Relaxed structures: amorphous Ge79Zr12Ti9 oxide

A learned potential made each cell by melting and quenching, and DFT then relaxed it at 0 K.

A cell of the glass, with its volume free (Ge26O66Ti3Zr4), relaxed in r2SCAN+rVV10:
99
Lattice="11.0026 0 0 0 11.0026 0 0 0 11.0026" pbc="T T T"
O 5.338 10.588 0.011
Ge 1.28 0.199 0.112
O 8.047 5.244 0.101
O 0.102 1.578 0.186
Ge 9.749 5.491 0.178
O 4.203 6.278 0.261
O 6.115 2.737 0.924
O 10.141 7.026 0.942
Ge 2.872 7.243 0.854
O 3.216 8.974 1.084
O 10.337 4.295 1.353
Ge 4.61 10.007 1.446
Ge 0.275 2.865 1.465
O 1.943 3.379 1.464
O 1.583 0.128 1.831
O 2.061 6.345 2.128
O 4.584 0.558 2.332
Ge 5.96 1.671 2.267
O 4.156 4.568 2.292
O 7.567 0.969 2.424
O 5.696 9.019 2.397
Ge 2.429 4.673 2.547
Ge 10.259 7.445 2.622
O 0.557 8.628 2.685
O 6.853 5.423 3.008
O 10.951 2.193 3.064
O 8.592 7.838 3.131
Ge 0.654 10.327 3.091
O 9.959 10.688 3.197
Ge 5.438 4.514 3.425
O 5.756 2.77 3.699
O 10.608 6.12 3.687
Ge 8.521 0.455 3.791
O 3.376 8.363 3.887
Ge 7.5 6.779 3.968
Ge 5.056 8.8 4.015
O 1.731 4.367 4.129
O 1.789 10.586 4.441
O 6.059 7.522 4.637
O 7.585 10.275 4.645
Ge 10.575 2.506 4.748
O 8.932 1.83 4.87
O 4.668 4.706 5.014
Ge 0.577 5.514 4.989
O 3.483 1.856 5.143
O 4.957 10.152 5.129
O 8.188 6.116 5.427
O 10.527 4.085 5.507
O 1.985 6.555 5.513
O 0.245 8.706 5.485
Zr 2.311 8.691 5.536
Ge 2.184 0.876 5.781
O 0.585 1.571 5.822
Ti 4.89 2.831 5.765
Ge 6.473 10.618 5.986
O 6.053 1.371 6.147
O 6.825 3.706 6.252
Zr 3.487 5.619 6.623
O 10.658 6.211 6.564
O 3.937 7.831 6.568
Ge 7.331 5.334 6.742
O 2.549 10.434 6.805
Ge 10.658 7.935 6.912
O 7.998 0.262 7.048
O 5.849 6.215 7.123
O 6.579 9.169 7.052
Ti 7.66 2.208 7.174
O 4.072 3.623 7.201
O 1.697 4.527 7.264
Ge 5.429 7.898 7.501
O 2.568 1.591 7.685
O 9.454 2.653 7.669
O 9.289 8.57 7.733
Zr 10.437 4.579 7.886
O 1.077 8.14 7.934
O 8.455 5.122 8.015
Ge 2.353 3.247 8.342
Ti 8.767 10.224 8.33
O 4.923 0.028 8.358
Ge 3.148 0.041 8.533
O 3.579 6.193 8.497
O 6.98 2.324 8.724
O 10.123 0.3 8.893
O 0.586 2.987 8.913
O 5.493 8.228 9.223
O 3.054 9.378 9.172
Ge 10.154 1.997 9.316
Ge 5.797 9.953 9.476
O 5.739 4.675 9.57
O 10.569 5.464 9.634
Ge 1.553 8.592 9.551
O 7.529 10.181 9.598
O 3.052 3.823 9.84
Ge 4.149 5.236 9.841
O 2.569 0.785 10.107
O 9.045 2.807 10.346
Zr 7.142 3.592 10.437
O 1.705 7.198 10.55
O 0.556 9.736 10.48

A cell of the glass, with its volume free (Ge26O66Ti3Zr4), relaxed in r2SCAN+rVV10:
99
Lattice="11.3996 0 0 0 11.3996 0 0 0 11.3996" pbc="T T T"
Ge 1.764 8.476 0.097
O 6.33 9.31 0.204
Ge 5.272 1.925 0.27
O 7.003 2.027 0.337
O 6.828 6.59 0.401
O 4.63 0.264 0.501
O 8.707 4.316 0.488
Ge 8.48 6.09 0.49
Ge 10.697 10.539 0.471
O 0.23 5.169 0.556
Ge 7.684 10.31 0.551
O 0.618 9.521 0.908
O 3.299 9.506 0.855
O 9.261 9.622 0.893
O 10.878 0.722 1.267
O 2.185 7.242 1.296
O 4.757 2.845 1.627
Ge 1.368 5.782 1.76
Ge 3.546 10.982 1.787
O 9.205 6.429 2.013
O 7.31 11.239 1.975
O 2.193 0.6 2.065
O 2.596 4.619 2.128
Ge 0.543 0.814 2.649
Ti 4.026 3.836 2.897
O 0.281 5.829 3.178
O 4.556 10.73 3.161
O 8.644 3.211 3.346
Zr 9.51 5.015 3.36
Ge 6.274 11.087 3.36
O 0.579 2.365 3.48
O 11.286 10.904 3.595
O 5.273 4.959 3.657
O 6.316 1.352 3.901
O 3.452 2.533 4.008
Ge 7.725 2.214 4.44
O 8.009 5.823 4.378
O 6.852 9.804 4.387
O 2.095 7.089 4.626
Ge 1.855 2.734 4.694
Ge 6.51 5.101 4.844
Ge 0.888 5.815 4.946
O 1.967 4.436 5.03
O 10.586 4.944 5.134
O 1.94 9.84 5.143
O 8.731 1.019 5.217
O 4.503 8.382 5.183
Ge 0.234 10.266 5.166
O 10.687 8.778 5.368
O 6.873 3.423 5.465
Ge 2.811 8.353 5.591
Ge 5.861 9.337 5.77
O 1.556 1.53 5.897
O 5.225 10.859 6.336
O 6.099 5.758 6.411
O 11.069 11.351 6.424
O 0.394 6.456 6.628
Ge 9.736 1.087 6.654
O 6.897 8.383 6.794
Ge 10.805 7.921 6.887
O 9.938 2.759 7.068
Zr 10.256 4.779 7.178
O 8.254 4.877 7.349
O 2.695 8.095 7.345
O 0.865 3.958 7.402
Ti 7.462 6.734 7.378
O 9.403 7.027 7.39
Ge 2.09 1.056 7.508
O 3.752 1.597 7.555
Ge 5.16 0.547 7.713
O 6.457 1.703 7.665
Zr 6.537 3.695 7.673
O 2.271 10.747 7.696
O 8.939 0.262 7.978
O 4.699 4.29 8.128
O 0.075 8.944 8.132
Ge 1.799 9.219 8.351
O 1.09 1.659 8.807
Ti 0.864 3.483 9.028
O 6.803 6.523 9.004
O 5.083 10.892 9.101
O 10.868 4.885 9.303
O 7.128 3.792 9.572
Ge 9.246 0.473 9.663
Ge 4.054 4.003 9.698
O 2.329 4.151 9.839
O 2.426 9.346 10.003
O 4.63 7.783 10.135
O 9.433 2.16 10.179
O 4.468 2.358 10.199
O 10.664 10.963 10.168
O 0.869 7.39 10.305
Ge 5.749 6.502 10.421
O 7.837 11.213 10.451
Ge 11.107 6.121 10.559
Zr 4.675 9.704 10.586
O 9.499 6.814 10.655
Ge 8.067 3.083 10.82
O 4.79 5.101 10.847

A cell of the glass, with its volume free (Ge26O66Ti3Zr4), relaxed in r2SCAN+rVV10:
99
Lattice="11.7836 0 0 0 11.7836 0 0 0 11.7836" pbc="T T T"
O 11.582 7.288 0.05
O 6.923 9.449 0.379
O 5.3 5.557 0.614
O 5.687 0.957 0.783
O 3.006 2.267 0.832
O 4.205 8.684 0.953
O 3.349 11.369 1.076
Ge 11.125 1.221 1.24
O 0.165 2.78 1.192
O 9.383 8.6 1.209
O 0.525 11.717 1.335
O 1.904 4.935 1.443
Ge 4.103 1.103 1.545
Ge 1.791 3.199 1.681
Ti 3.746 5.642 1.757
Ge 7.806 9.074 1.838
Ge 3.452 9.865 1.985
O 1.794 9.433 2.445
O 9.989 1.103 2.523
O 4.202 4.098 2.579
O 6.996 7.787 2.722
O 7.923 10.518 2.816
Ge 0.858 10.872 2.854
O 3.433 6.748 3.142
O 4.502 1.39 3.217
O 4.527 10.189 3.301
O 2.006 2.897 3.433
O 2.135 0.055 3.69
O 11.282 10.96 3.891
Ti 4.129 3.247 4.191
Ti 10.306 0.831 4.29
O 9.618 2.686 4.457
Ge 6.863 7.663 4.478
Ge 1.709 1.543 4.583
Ge 7.747 10.651 4.578
O 5.872 3.475 4.715
Zr 4.374 11.577 4.693
O 7.469 6.028 4.829
O 0.091 1.571 5.107
O 3.489 4.649 5.14
Zr 3.581 6.599 5.148
O 5.265 7.621 5.14
O 6.279 11.421 5.113
O 7.81 8.976 5.161
O 9.016 11.676 5.197
O 3.263 1.693 5.4
Ge 6.639 4.724 5.64
Ge 9.672 3.672 5.821
O 10.143 5.389 5.795
O 3.292 10.22 5.788
O 7.921 3.832 6.467
O 2.283 6.908 6.626
O 5.541 5.421 6.865
O 1.354 0.035 7.296
O 10.128 2.971 7.343
Ge 9.96 6.295 7.28
Ge 2.888 10.871 7.321
O 8.967 7.739 7.406
O 4.41 0.039 7.479
O 10.986 9.79 7.636
O 4.561 2.932 7.666
O 11.47 6.964 7.793
O 1.122 4.521 7.869
Ge 1.322 6.311 7.93
O 6.97 1.194 8.053
O 8.205 10.204 8.204
Ge 5.141 1.411 8.271
Ge 5.277 4.431 8.317
Zr 8.437 3.002 8.448
Ge 9.568 9.064 8.382
Ge 0.56 10.618 8.365
O 9.164 5.262 8.508
O 2.146 9.776 8.541
O 9.404 0.99 8.912
Ge 7.96 11.733 8.935
O 6.739 3.898 9.033
O 0.209 2.151 9.306
Ge 0.747 3.788 9.42
O 4.304 5.317 9.444
O 1.742 6.766 9.538
O 11.687 11.258 9.854
Ge 10.871 1.009 9.958
O 4.896 1.387 9.983
O 9.78 8.808 10.102
O 11.357 4.977 10.23
Ge 9.597 5.052 10.241
O 9.119 3.394 10.304
O 5.439 7.694 10.39
O 7.422 0.039 10.572
O 4.969 10.483 10.56
O 1.869 4.104 10.679
Ge 4.655 6.211 10.915
Ge 5.726 0.223 11.006
O 8.991 6.321 11.246
Zr 1.263 6.003 11.318
O 10.219 1.115 11.542
Ge 9.959 7.802 11.549
Ge 5.369 9.051 11.484
O 3.137 6.571 11.777

A cell of the glass, with its volume free (Ge26O66Ti3Zr4), relaxed in r2SCAN+rVV10:
99
Lattice="11.6345 0 0 0 11.6345 0 0 0 11.6345" pbc="T T T"
Ge 2.422 10.488 0.038
Ge 10.329 8.165 0.115
O 6.903 7.741 0.166
Ge 6.488 3.944 0.391
O 5.173 5.039 0.363
O 0.817 10.999 0.414
O 9.65 11.401 0.449
O 9.469 6.754 0.591
O 4.021 7.526 0.623
O 2.44 4.992 0.804
Ge 9.62 1.491 0.866
O 11.341 1.858 1.018
O 7.776 4.914 1.054
Ge 7.846 6.649 1.2
O 6.28 2.593 1.465
O 10.8 9.01 1.562
O 3.114 9.993 1.631
Ge 0.43 0.447 1.751
O 8.711 1.743 2.329
Ge 2.849 4.606 2.432
O 1.93 0.821 2.578
O 3.808 3.168 2.594
Zr 3.695 7.983 2.644
O 5.444 8.997 2.556
O 7.655 7.28 2.843
Ge 10.057 9.935 2.836
O 8.305 10.044 2.847
O 4.753 0.395 2.866
Ti 5.239 2.17 2.861
O 10.595 3.642 2.928
Ge 3.207 11.299 2.871
O 10.905 11.475 2.924
O 1.756 7.994 3.039
O 3.787 5.918 3.258
Ge 7.033 8.889 3.267
O 11.103 6.413 3.412
O 1.519 4.324 3.481
Ge 9.16 2.902 3.564
O 8.096 4.277 3.833
Ge 11.535 4.78 3.833
Ge 0.315 7.832 3.996
O 10.73 9.073 4.212
O 2.897 10.271 4.262
O 5.976 2.629 4.442
O 4.327 7.647 4.857
Ge 6.866 4.014 5.043
O 6.682 9.266 4.961
O 9.241 2.076 5.082
O 5.948 5.491 5.085
Ge 4.236 5.842 5.209
O 11.2 4.444 5.51
O 3.181 4.529 5.668
O 0.849 7.602 5.672
Ge 5.32 8.736 5.915
O 3.689 0.721 5.95
Ge 2.91 10.783 5.968
O 7.561 3.721 6.623
O 4.084 9.704 6.682
O 1.395 10.915 6.778
Zr 9.241 2.299 7.038
O 10.489 9.401 7.019
Ge 11.487 7.965 7.082
O 10.354 0.644 7.232
O 4.981 2.912 7.212
Ge 11.359 4.9 7.192
O 4.226 6.118 7.162
O 6.132 8.143 7.341
Ge 3.914 1.538 7.482
O 10.663 6.487 7.532
Ti 3.049 4.305 7.557
Ti 11.364 10.889 7.64
O 1.374 4.932 7.759
O 2.523 2.52 7.862
O 10.367 3.659 7.896
Ge 5.491 6.787 8.21
O 0.964 8.555 8.318
Zr 6.325 3.771 8.418
O 7.68 2.12 8.47
O 6.775 5.673 8.502
O 4.586 0.337 8.601
O 4.164 4.455 9.206
O 11.211 10.908 9.482
O 8.431 11.58 9.573
O 2.258 6.529 9.821
O 4.894 7.147 9.849
Ge 1.402 7.996 9.901
Ge 7.658 1.47 10.13
Ge 4.918 11.472 10.259
O 6.672 3.281 10.396
Ge 9.723 10.795 10.41
O 2.494 9.268 10.466
O 9.39 9.091 10.608
O 5.359 9.797 10.584
O 6.22 0.779 10.891
Zr 3.595 5.542 10.871
O 8.869 2.275 11.148
O 0.186 7.639 11.072
O 3.457 0.178 11.185
Ge 5.326 8.19 11.238

A cell of the glass, with its volume free (Ge27O68Ti3Zr4), relaxed in r2SCAN+rVV10:
102
Lattice="11.7565 0 0 0 11.7565 0 0 0 11.7565" pbc="T T T"
Ge 6.181 5.697 0.028
Zr 8.435 8.439 0.012
O 7.006 9.694 0.075
O 4.461 5.936 0.304
O 11.563 7.079 0.288
O 9.017 2.658 0.509
O 0.466 9.98 0.49
Zr 5.778 11.152 0.45
O 11.252 4.221 0.618
O 7.312 6.815 0.583
Ge 4.668 2.463 0.736
O 6.278 1.643 0.944
O 6.428 4.164 0.907
O 3.866 0.886 1.028
Ge 7.524 2.868 1.338
Ge 0.191 5.66 1.275
O 1.904 5.478 1.446
Ge 3.597 5.218 1.634
O 9.539 8.527 1.657
O 3.922 3.506 1.905
Ge 0.614 10.358 2.178
O 6.134 10.916 2.438
O 2.298 10.742 2.476
O 11.425 0.007 2.611
Ge 3.086 0.537 2.596
O 11.243 6.234 2.761
Ge 10.575 7.895 2.86
O 2.054 1.86 3.046
O 7.675 2.742 3.058
O 4.273 5.926 3.068
O 0.208 8.952 3.143
O 10.439 2.297 3.583
O 4.258 0.564 3.89
Ge 5.435 11.003 4.005
Ge 11.202 0.826 4.143
Ge 8.996 3.08 4.158
O 9.147 4.803 4.211
O 4.422 9.552 4.157
O 9.568 7.674 4.273
O 1.537 4.083 4.492
Ge 1.96 2.417 4.724
Ti 4.626 6.18 4.788
O 6.434 6.042 4.916
O 2.822 7.219 4.901
Ge 9.732 6.166 5.139
O 10.381 11.428 5.175
O 0.719 1.302 5.268
O 6.426 11.302 5.41
Ge 3.63 8.724 5.451
Zr 1.534 5.691 5.609
O 11.378 6.037 5.607
O 8.673 2.293 5.681
O 7.458 8.806 5.745
O 5.987 3.004 5.911
O 3.84 4.914 5.865
O 3.19 2.245 5.985
Ge 6.968 7.184 6.137
O 4.972 7.699 6.053
O 2.541 9.699 6.357
Ge 4.402 3.368 6.536
O 8.633 6.428 6.498
Ti 7.363 10.333 6.677
Ge 7.44 2.657 6.853
Ge 10.578 11.28 6.912
O 9.046 10.548 7.311
O 1.353 4.907 7.408
O 1.125 7.538 7.41
O 0.133 10.303 7.53
O 7.184 1.119 7.73
Ge 1.502 9.246 7.749
O 10.64 1.071 7.758
O 7.921 4.013 7.833
O 6.629 6.787 7.852
O 6.474 9.681 8.148
O 4.561 3.508 8.266
Ge 0.457 6.101 8.313
O 10.493 5.991 8.416
Zr 8.549 5.716 8.711
Ge 6.529 8.162 9.009
O 2.685 9.487 9.027
Ge 7.245 1.045 9.512
Ge 10.453 1.142 9.501
Ge 5.493 3.639 9.725
O 8.046 7.614 9.752
O 0.272 8.834 9.836
O 1.2 6.128 9.89
O 8.859 0.65 10.032
O 6.943 2.71 9.996
O 10.777 2.781 10.011
O 6.183 5.247 10.045
O 5.149 7.995 10.022
O 11.609 0.038 10.228
O 6.07 0.106 10.308
O 9.028 4.986 10.548
Ti 3.665 8.982 10.488
O 9.641 9.733 10.801
Ge 11.275 10.174 10.781
O 4.312 3.07 10.901
Ge 0.986 7.569 10.855
Ge 9.99 3.738 11.253
O 2.54 7.973 11.486
O 4.138 10.227 11.629

A cell of the glass, with its volume free (Ge26O66Ti3Zr4), relaxed in r2SCAN+rVV10:
99
Lattice="11.482 0 0 0 11.482 0 0 0 11.482" pbc="T T T"
O 6.371 1.08 0.167
O 1.718 2.168 0.234
Zr 2.47 6.351 0.306
O 6.215 8.94 0.527
O 11.187 9.1 0.525
Ge 0.114 2.579 0.756
O 3.983 11.098 0.994
O 8.612 2.024 1.141
O 4.083 2.032 1.335
O 2.703 8.265 1.293
Ti 2.744 3.228 1.488
Ge 7.308 0.991 1.633
O 0.568 4.122 1.586
O 11.089 1.214 1.732
O 0.907 6.751 1.845
Ti 0.948 8.887 1.845
O 1.633 10.508 2.006
O 7.687 10.805 2.038
O 3.3 5.064 2.053
Ge 6.688 9.401 2.192
Zr 2.861 0.493 2.616
Ge 0.224 5.432 2.742
O 2.02 2.296 2.875
O 5.831 6.12 2.936
O 7.658 8.196 3
O 5.104 9.465 2.985
O 6.757 1.625 3.164
O 10.054 5.685 3.255
Ge 4.369 5.31 3.41
Ge 11.102 1.13 3.468
O 0.107 8.883 3.487
O 4.222 0.609 4.042
O 10.015 11.302 4.026
O 10.598 2.647 4.121
O 4.598 3.706 4.104
Ge 6.79 7.078 4.064
O 1.016 0.202 4.217
O 1.076 5.01 4.229
Ge 5.884 0.858 4.466
O 3.619 6.39 4.541
Ge 11.355 10.245 4.527
Ge 5.101 9.494 4.784
O 7.837 6.007 4.91
Ge 9.583 6.01 4.935
O 6.316 10.753 5.098
Ge 2.091 5.986 5.277
O 5.858 7.987 5.256
O 3.405 9.732 5.287
O 1.501 7.587 5.501
O 10.112 7.536 5.566
O 6.139 2.008 5.795
Ge 4.936 3.334 5.787
Ti 10.471 2.987 5.908
O 9.978 4.707 6.024
O 11.382 9.749 6.215
O 5.545 4.811 6.5
Ge 0.103 7.979 6.481
O 9.238 1.922 6.649
O 0.646 2.649 6.55
O 3.583 2.553 6.577
O 2.372 5.039 6.701
Ge 3.021 9.878 7.001
Ge 2.109 3.356 7.12
O 4.627 9.52 7.594
O 0.147 6.668 7.655
O 1.731 8.885 7.822
O 2.341 11.316 7.849
Zr 7.734 1.572 7.89
O 6.781 11.335 7.974
Ge 5.947 4.67 8.217
O 6.639 3.093 8.323
O 7.115 5.865 8.713
Ge 5.739 10.23 8.747
O 2.001 3.26 8.853
Ge 1.412 10.286 8.998
O 4.466 4.675 9.112
Ge 11.174 6.646 9.335
O 6.58 8.77 9.273
O 10.33 8.19 9.416
O 9.911 5.434 9.5
O 11.284 10.736 9.541
O 8.589 1.587 9.66
Ge 3.419 3.468 9.844
O 4.185 1.905 10.044
Ge 8.26 5.628 10.03
O 4.889 10.787 10.186
O 1.011 6.467 10.432
O 2.296 9.79 10.387
Ge 10.414 9.529 10.536
Ge 7.478 8.63 10.746
O 3.915 7.285 10.814
O 7.865 4.16 10.903
O 8.712 9.887 10.854
Ge 8.801 2.664 10.991
O 10.519 3.031 10.976
O 8.089 7.033 11.079
O 2.973 4.358 11.274
Ge 4.656 0.864 11.381
Zr 3.877 9.172 11.394
